Relaxed crystal structures

LaOs2Ga2B (P4/mmm), relaxed in r2SCAN:
{"group": "P4/mmm", "cell": {"a": 4.215, "c": 5.603}, "sites": [["La", "1a", 0, 0, 0], ["Os", "2e", 0, 0.5, 0.5], ["Ga", "2h", 0.5, 0.5, 0.2318], ["B", "1b", 0, 0, 0.5]]}

LaOs2Al2B (P4/mmm), relaxed in r2SCAN:
{"group": "P4/mmm", "cell": {"a": 4.232, "c": 5.647}, "sites": [["La", "1a", 0, 0, 0], ["Os", "2e", 0, 0.5, 0.5], ["Al", "2h", 0.5, 0.5, 0.2451], ["B", "1b", 0, 0, 0.5]]}

La3BC3 (P4/mmm), relaxed in r2SCAN:
{"group": "P4/mmm", "cell": {"a": 3.943, "c": 8.434}, "sites": [["La", "1a", 0, 0, 0], ["La", "2h", 0.5, 0.5, 0.2951], ["C", "1c", 0.5, 0.5, 0], ["C", "2g", 0, 0, 0.3258], ["B", "1b", 0, 0, 0.5]]}

Ba3BN3 (P4/mmm), relaxed in r2SCAN:
{"group": "P4/mmm", "cell": {"a": 4.128, "c": 8.674}, "sites": [["Ba", "1a", 0, 0, 0], ["Ba", "2h", 0.5, 0.5, 0.2901], ["N", "1c", 0.5, 0.5, 0], ["N", "2g", 0, 0, 0.3443], ["B", "1b", 0, 0, 0.5]]}

BaSr2BN3 (P4/mmm), relaxed in r2SCAN:
{"group": "P4/mmm", "cell": {"a": 3.953, "c": 8.544}, "sites": [["Ba", "1a", 0, 0, 0], ["Sr", "2h", 0.5, 0.5, 0.2845], ["N", "1c", 0.5, 0.5, 0], ["N", "2g", 0, 0, 0.3422], ["B", "1b", 0, 0, 0.5]]}

Ba2CaBN3 (P4/mmm), relaxed in r2SCAN:
{"group": "P4/mmm", "cell": {"a": 3.935, "c": 8.59}, "sites": [["Ca", "1a", 0, 0, 0], ["Ba", "2h", 0.5, 0.5, 0.2899], ["N", "1c", 0.5, 0.5, 0], ["N", "2g", 0, 0, 0.3431], ["B", "1b", 0, 0, 0.5]]}

La2YBC3 (P4/mmm), relaxed in r2SCAN:
{"group": "P4/mmm", "cell": {"a": 3.858, "c": 8.185}, "sites": [["Y", "1a", 0, 0, 0], ["La", "2h", 0.5, 0.5, 0.2949], ["C", "1c", 0.5, 0.5, 0], ["C", "2g", 0, 0, 0.3201], ["B", "1b", 0, 0, 0.5]]}

La2ScBC3 (P4/mmm), relaxed in r2SCAN:
{"group": "P4/mmm", "cell": {"a": 3.81, "c": 7.942}, "sites": [["Sc", "1a", 0, 0, 0], ["La", "2h", 0.5, 0.5, 0.2935], ["C", "1c", 0.5, 0.5, 0], ["C", "2g", 0, 0, 0.3138], ["B", "1b", 0, 0, 0.5]]}

Y3BC3 (P4/mmm), relaxed in r2SCAN:
{"group": "P4/mmm", "cell": {"a": 3.629, "c": 8.11}, "sites": [["Y", "1a", 0, 0, 0], ["Y", "2h", 0.5, 0.5, 0.2891], ["C", "1c", 0.5, 0.5, 0], ["C", "2g", 0, 0, 0.3199], ["B", "1b", 0, 0, 0.5]]}

KB5C (P4/mmm), relaxed in r2SCAN:
{"group": "P4/mmm", "cell": {"a": 4.206, "c": 7.916}, "sites": [["K", "2g", 0, 0, 0.238], ["B", "4n", 0.202, 0.5, 0], ["B", "2h", 0.5, 0.5, 0.1526], ["C", "2h", 0.5, 0.5, 0.3552], ["B", "4o", 0.2076, 0.5, 0.5]]}

NaB5C (P4/mmm), relaxed in r2SCAN:
{"group": "P4/mmm", "cell": {"a": 4.15, "c": 7.804}, "sites": [["Na", "2g", 0, 0, 0.209], ["B", "4n", 0.2012, 0.5, 0], ["B", "2h", 0.5, 0.5, 0.1536], ["C", "2h", 0.5, 0.5, 0.3553], ["B", "4o", 0.2056, 0.5, 0.5]]}
